Relaxed surfaces of NiSi (Pm-3m)

Miller indices refer to the conventional cell with roughly a = 2.8 Å. A slab's termination, or an adsorbate's site, needn't be the most stable one. Unless it was free, the lattice is the bulk crystal's, which may come from another functional.

A (100) slab (8 Ni and 8 Si atoms), relaxed in r2SCAN:
16
Lattice="2.7995 0 0 0 5.5991 0 0 0 25.1782" pbc="T T F"
Ni 2.785 0.887 7.785
Si 1.385 2.56 7.979
Si 1.385 4.812 7.979
Ni 2.785 2.34 9.971
Ni 2.785 5.033 9.971
Si 1.385 0.887 11.168
Si 1.385 3.686 11.234
Ni 2.785 2.286 12.604
Ni 2.785 5.086 12.604
Si 1.385 0.887 13.975
Si 1.385 3.686 14.04
Ni 2.785 2.233 15.237
Ni 2.785 5.139 15.237
Si 1.385 2.012 17.229
Si 1.385 5.36 17.229
Ni 2.785 3.686 17.423

A (100) slab with H added as an adsorbate (1 H, 24 Ni and 24 Si atoms), relaxed in r2SCAN with the first 27 atoms held:
49
Lattice="2.7995 5.5991 0 -5.5991 5.5991 0 0 0 25.1782" pbc="T T F"
Ni -0.014 0.887 6.535
Ni -2.814 6.486 6.535
Ni -0.014 6.486 6.535
Si -1.414 2.56 6.729
Si -4.214 4.812 6.729
Si -1.414 4.812 6.729
Si 1.385 4.812 6.729
Si -4.214 8.16 6.729
Si -1.414 8.16 6.729
Ni -0.014 2.34 8.721
Ni -2.814 5.033 8.721
Ni -0.014 5.033 8.721
Ni -2.814 7.939 8.721
Ni -0.014 7.939 8.721
Ni -2.814 10.632 8.721
Si -4.214 6.486 9.918
Si -1.414 6.486 9.918
Si 1.385 6.486 9.918
Si -1.414 3.686 9.984
Si 1.385 3.686 9.984
Si -1.414 9.285 9.984
Ni -0.014 2.286 11.354
Ni -2.814 5.086 11.354
Ni -0.014 5.086 11.354
Ni -2.814 7.885 11.354
Ni -0.014 7.885 11.354
Ni -2.814 10.685 11.354
Si -1.41 6.444 12.736
Si 1.381 6.481 12.706
Si -4.22 6.556 12.749
Si 1.411 3.642 12.837
Si -1.466 3.719 12.831
Si -1.393 9.29 12.787
Ni -0.105 2.262 13.935
Ni 0.047 5.11 13.968
Ni -2.9 5.206 14.006
Ni -2.715 7.846 13.977
Ni -0.036 7.794 13.971
Ni -2.785 10.764 13.985
Si -1.418 5.071 15.925
Si 1.466 5.541 15.948
Si -1.401 2.275 15.958
Ni -3.165 3.64 15.968
Ni 0.342 3.658 15.981
Si -4.289 5.512 15.983
Si -1.575 7.418 16.054
Ni -2.827 9.28 16.125
Si -4.129 7.639 16.971
H -4.165 7.399 18.449

A (100) slab with H added as an adsorbate (1 H, 24 Ni and 24 Si atoms), relaxed in r2SCAN with the first 27 atoms held:
49
Lattice="2.7995 5.5991 0 -5.5991 5.5991 0 0 0 25.1782" pbc="T T F"
Ni -0.014 0.887 6.535
Ni -2.814 6.486 6.535
Ni -0.014 6.486 6.535
Si -1.414 2.56 6.729
Si -4.214 4.812 6.729
Si -1.414 4.812 6.729
Si 1.385 4.812 6.729
Si -4.214 8.16 6.729
Si -1.414 8.16 6.729
Ni -0.014 2.34 8.721
Ni -2.814 5.033 8.721
Ni -0.014 5.033 8.721
Ni -2.814 7.939 8.721
Ni -0.014 7.939 8.721
Ni -2.814 10.632 8.721
Si -4.214 6.486 9.918
Si -1.414 6.486 9.918
Si 1.385 6.486 9.918
Si -1.414 3.686 9.984
Si 1.385 3.686 9.984
Si -1.414 9.285 9.984
Ni -0.014 2.286 11.354
Ni -2.814 5.086 11.354
Ni -0.014 5.086 11.354
Ni -2.814 7.885 11.354
Ni -0.014 7.885 11.354
Ni -2.814 10.685 11.354
Si -4.205 6.467 12.712
Si -1.414 6.485 12.739
Si 1.385 6.53 12.739
Si -1.432 9.275 12.734
Si -1.366 3.669 12.823
Si 1.361 3.679 12.775
Ni 0.055 2.202 14.03
Ni -2.815 5.088 13.975
Ni 0.022 5.187 14.003
Ni -2.827 7.838 14.002
Ni -0.058 7.885 14.006
Ni -2.839 10.717 13.968
Si -4.241 5.467 15.788
Si -1.483 7.432 15.891
Si -1.349 2.313 15.962
Si -1.421 5.127 15.961
Si 1.539 5.601 15.987
Ni 0.338 3.801 16.055
Ni -3.112 3.656 16.202
Si -4.083 7.641 16.167
Ni -2.732 9.347 16.294
H -1.458 9.475 17.324

A (100) slab with H added as an adsorbate (1 H, 24 Ni and 24 Si atoms), relaxed in r2SCAN with the first 27 atoms held:
49
Lattice="2.7995 5.5991 0 -5.5991 5.5991 0 0 0 25.1782" pbc="T T F"
Ni -0.014 0.887 6.535
Ni -2.814 6.486 6.535
Ni -0.014 6.486 6.535
Si -1.414 2.56 6.729
Si -4.214 4.812 6.729
Si -1.414 4.812 6.729
Si 1.385 4.812 6.729
Si -4.214 8.16 6.729
Si -1.414 8.16 6.729
Ni -0.014 2.34 8.721
Ni -2.814 5.033 8.721
Ni -0.014 5.033 8.721
Ni -2.814 7.939 8.721
Ni -0.014 7.939 8.721
Ni -2.814 10.632 8.721
Si -4.214 6.486 9.918
Si -1.414 6.486 9.918
Si 1.385 6.486 9.918
Si -1.414 3.686 9.984
Si 1.385 3.686 9.984
Si -1.414 9.285 9.984
Ni -0.014 2.286 11.354
Ni -2.814 5.086 11.354
Ni -0.014 5.086 11.354
Ni -2.814 7.885 11.354
Ni -0.014 7.885 11.354
Ni -2.814 10.685 11.354
Si -4.207 6.52 12.733
Si -1.411 6.465 12.706
Si 1.38 6.462 12.748
Si -1.42 3.676 12.766
Si 1.39 3.689 12.807
Si -1.409 9.301 12.775
Ni -0.038 2.247 14.022
Ni -0.057 5.09 14.039
Ni -2.803 5.156 13.996
Ni -2.767 7.838 13.983
Ni -0.029 7.816 13.974
Ni -2.776 10.763 13.973
Si -1.54 1.845 15.917
Si 1.391 5.153 15.944
Si -1.423 5.36 16.032
Si -4.069 5.544 16.015
Si -1.338 7.578 16.049
Si -4.119 7.842 15.965
Ni -2.483 9.369 16.003
Ni -0.229 3.569 16.237
Ni -2.795 3.686 16.173
H 0.395 2.757 17.357

A (100) slab with O2H added as an adsorbate (1 H, 24 Ni, 2 O and 24 Si atoms), relaxed in r2SCAN with the first 27 atoms held:
51
Lattice="2.7995 5.5991 0 -5.5991 5.5991 0 0 0 25.1782" pbc="T T F"
Ni -0.014 0.887 6.535
Ni -2.814 6.486 6.535
Ni -0.014 6.486 6.535
Si -1.414 2.56 6.729
Si -4.214 4.812 6.729
Si -1.414 4.812 6.729
Si 1.385 4.812 6.729
Si -4.214 8.16 6.729
Si -1.414 8.16 6.729
Ni -0.014 2.34 8.721
Ni -2.814 5.033 8.721
Ni -0.014 5.033 8.721
Ni -2.814 7.939 8.721
Ni -0.014 7.939 8.721
Ni -2.814 10.632 8.721
Si -4.214 6.486 9.918
Si -1.414 6.486 9.918
Si 1.385 6.486 9.918
Si -1.414 3.686 9.984
Si 1.385 3.686 9.984
Si -1.414 9.285 9.984
Ni -0.014 2.286 11.354
Ni -2.814 5.086 11.354
Ni -0.014 5.086 11.354
Ni -2.814 7.885 11.354
Ni -0.014 7.885 11.354
Ni -2.814 10.685 11.354
Si -1.413 6.441 12.734
Si -4.224 6.55 12.744
Si 1.384 6.479 12.708
Si -1.471 3.721 12.838
Si 1.41 3.651 12.828
Si -1.391 9.292 12.79
Ni -0.095 2.266 13.931
Ni 0.043 5.109 13.972
Ni -2.905 5.211 14.014
Ni -2.726 7.848 13.965
Ni -0.037 7.783 13.964
Ni -2.788 10.762 13.988
Si -1.404 2.261 15.942
Si -1.432 5.055 15.933
Ni -3.172 3.62 15.951
Ni 0.33 3.658 15.985
Si -4.3 5.476 16.007
Si 1.468 5.528 15.959
Si -1.578 7.401 16.025
Ni -2.841 9.255 16.121
Si -4.16 7.624 16.931
O -4.271 7.476 18.606
O -3.841 6.14 19.025
H -4.656 5.825 19.442

A (100) slab with O2H added as an adsorbate (1 H, 24 Ni, 2 O and 24 Si atoms), relaxed in r2SCAN with the first 27 atoms held:
51
Lattice="2.7995 5.5991 0 -5.5991 5.5991 0 0 0 25.1782" pbc="T T F"
Ni -0.014 0.887 6.535
Ni -2.814 6.486 6.535
Ni -0.014 6.486 6.535
Si -1.414 2.56 6.729
Si -4.214 4.812 6.729
Si -1.414 4.812 6.729
Si 1.385 4.812 6.729
Si -4.214 8.16 6.729
Si -1.414 8.16 6.729
Ni -0.014 2.34 8.721
Ni -2.814 5.033 8.721
Ni -0.014 5.033 8.721
Ni -2.814 7.939 8.721
Ni -0.014 7.939 8.721
Ni -2.814 10.632 8.721
Si -4.214 6.486 9.918
Si -1.414 6.486 9.918
Si 1.385 6.486 9.918
Si -1.414 3.686 9.984
Si 1.385 3.686 9.984
Si -1.414 9.285 9.984
Ni -0.014 2.286 11.354
Ni -2.814 5.086 11.354
Ni -0.014 5.086 11.354
Ni -2.814 7.885 11.354
Ni -0.014 7.885 11.354
Ni -2.814 10.685 11.354
Si -1.418 6.462 12.651
Si 1.417 6.508 12.687
Si -1.433 9.345 12.699
Si -1.218 3.577 12.971
Si -4.351 6.621 12.973
Ni -2.635 7.858 13.928
Ni -0.101 7.926 13.92
Ni -2.812 5.126 13.962
Ni 0.016 5.291 14.025
Ni -2.92 10.584 13.971
Si 1.027 3.27 14.23
Ni -0.598 1.718 14.738
Si -4.33 5.146 15.88
Si -1.434 5.615 15.897
Si -1.423 7.906 15.946
Ni -2.558 3.745 16.108
Ni -0.138 3.771 16.08
Si 1.285 5.511 16.051
Ni -3.238 9.167 16.113
Si -4.488 7.414 16.602
Si -1.482 2.055 16.941
O -0.021 1.638 18.105
H 0.404 3.461 18.546
O 0.244 2.674 19.112

A (100) slab (24 Ni and 24 Si atoms), relaxed in r2SCAN with the first 27 atoms held:
48
Lattice="2.7995 5.5991 0 -5.5991 5.5991 0 0 0 25.1782" pbc="T T F"
Ni -0.014 0.887 6.535
Ni -2.814 6.486 6.535
Ni -0.014 6.486 6.535
Si -1.414 2.56 6.729
Si -4.214 4.812 6.729
Si -1.414 4.812 6.729
Si 1.385 4.812 6.729
Si -4.214 8.16 6.729
Si -1.414 8.16 6.729
Ni -0.014 2.34 8.721
Ni -2.814 5.033 8.721
Ni -0.014 5.033 8.721
Ni -2.814 7.939 8.721
Ni -0.014 7.939 8.721
Ni -2.814 10.632 8.721
Si -4.214 6.486 9.918
Si -1.414 6.486 9.918
Si 1.385 6.486 9.918
Si -1.414 3.686 9.984
Si 1.385 3.686 9.984
Si -1.414 9.285 9.984
Ni -0.014 2.286 11.354
Ni -2.814 5.086 11.354
Ni -0.014 5.086 11.354
Ni -2.814 7.885 11.354
Ni -0.014 7.885 11.354
Ni -2.814 10.685 11.354
Si -4.214 6.486 12.708
Si -1.419 6.46 12.74
Si 1.39 6.513 12.74
Si -1.414 3.686 12.828
Si 1.399 3.694 12.778
Si -1.428 9.278 12.778
Ni 0.033 2.247 13.984
Ni -2.861 5.127 13.983
Ni 0.025 5.143 13.983
Ni -2.818 7.82 13.986
Ni -0.054 7.83 13.983
Ni -2.811 10.752 13.985
Si -1.379 2.188 15.934
Si -1.45 5.187 15.932
Si -4.257 5.378 16.021
Si 1.476 5.499 16.005
Si -1.505 7.475 16.008
Si -4.17 7.597 16.023
Ni -3.042 3.624 16.1
Ni 0.213 3.75 16.102
Ni -2.814 9.287 16.168

A (211) slab (8 Ni and 8 Si atoms), relaxed in r2SCAN:
16
Lattice="3.9592 0 0 0 4.849 0 0 0 21.9804" pbc="T T F"
Si 0 4.288 7.05
Ni 0 1.864 7.358
Si 1.98 2.843 7.913
Ni 1.98 0.362 8.182
Si 0 0.866 9.388
Ni 0 3.326 9.494
Ni 1.98 1.825 10.31
Si 1.98 4.225 10.345
Si 0 2.24 11.635
Ni 0 4.641 11.67
Ni 1.98 3.14 12.487
Si 1.98 0.751 12.592
Ni 0 1.255 13.798
Si 0 3.622 14.067
Ni 1.98 4.601 14.622
Si 1.98 2.177 14.931

A (211) slab with H added as an adsorbate (1 H, 16 Ni and 16 Si atoms), relaxed in r2SCAN with the first 16 atoms held:
33
Lattice="3.9592 4.849 0 -3.9592 4.849 0 0 0 21.9804" pbc="T T F"
Si 0 4.288 5.8
Si 0 9.137 5.8
Ni 0 1.864 6.108
Ni 0 6.713 6.108
Si -1.98 2.843 6.663
Si 1.98 2.843 6.663
Ni -1.98 5.211 6.932
Ni 1.98 5.211 6.932
Si 0 0.866 8.138
Si 0 5.715 8.138
Ni 0 3.326 8.244
Ni 0 8.175 8.244
Si -1.98 4.225 9.095
Si 1.98 4.225 9.095
Ni -1.98 6.674 9.06
Ni 1.98 6.674 9.06
Si -0.003 2.275 10.378
Ni -0.028 4.687 10.442
Si 0.003 7.124 10.378
Ni 0.028 9.536 10.442
Ni 1.98 3.183 11.24
Ni -1.98 3.154 11.315
Si 1.98 5.606 11.3
Si -1.98 5.643 11.394
Ni -0.033 1.32 12.603
Ni 0.033 6.169 12.603
Si 0.033 3.692 12.734
Si -0.033 8.541 12.734
Ni -1.98 4.605 13.42
Ni 1.98 4.664 13.375
Si 1.98 7.038 13.641
Si -1.98 7.087 13.704
H -1.98 3.33 14.746

A (211) slab with H added as an adsorbate (1 H, 16 Ni and 16 Si atoms), relaxed in r2SCAN with the first 16 atoms held:
33
Lattice="3.9592 4.849 0 -3.9592 4.849 0 0 0 21.9804" pbc="T T F"
Si 0 4.288 5.8
Si 0 9.137 5.8
Ni 0 1.864 6.108
Ni 0 6.713 6.108
Si -1.98 2.843 6.663
Si 1.98 2.843 6.663
Ni -1.98 5.211 6.932
Ni 1.98 5.211 6.932
Si 0 0.866 8.138
Si 0 5.715 8.138
Ni 0 3.326 8.244
Ni 0 8.175 8.244
Si -1.98 4.225 9.095
Si 1.98 4.225 9.095
Ni -1.98 6.674 9.06
Ni 1.98 6.674 9.06
Si 0.007 2.266 10.41
Si 0.011 7.133 10.415
Ni -0.047 4.694 10.45
Ni -0.07 9.512 10.506
Ni -1.895 3.156 11.243
Ni 2.025 3.166 11.211
Si -2.119 5.617 11.256
Si 1.823 5.641 11.311
Ni -0.446 1.447 12.681
Ni -0.505 6.283 12.662
Si -0.493 8.662 12.942
Si -0.471 3.784 13.047
Ni -2.478 4.751 13.281
Ni 1.478 4.809 13.356
Si 1.493 7.193 13.624
Si 1.49 2.322 13.717
H 1.636 2.418 15.202
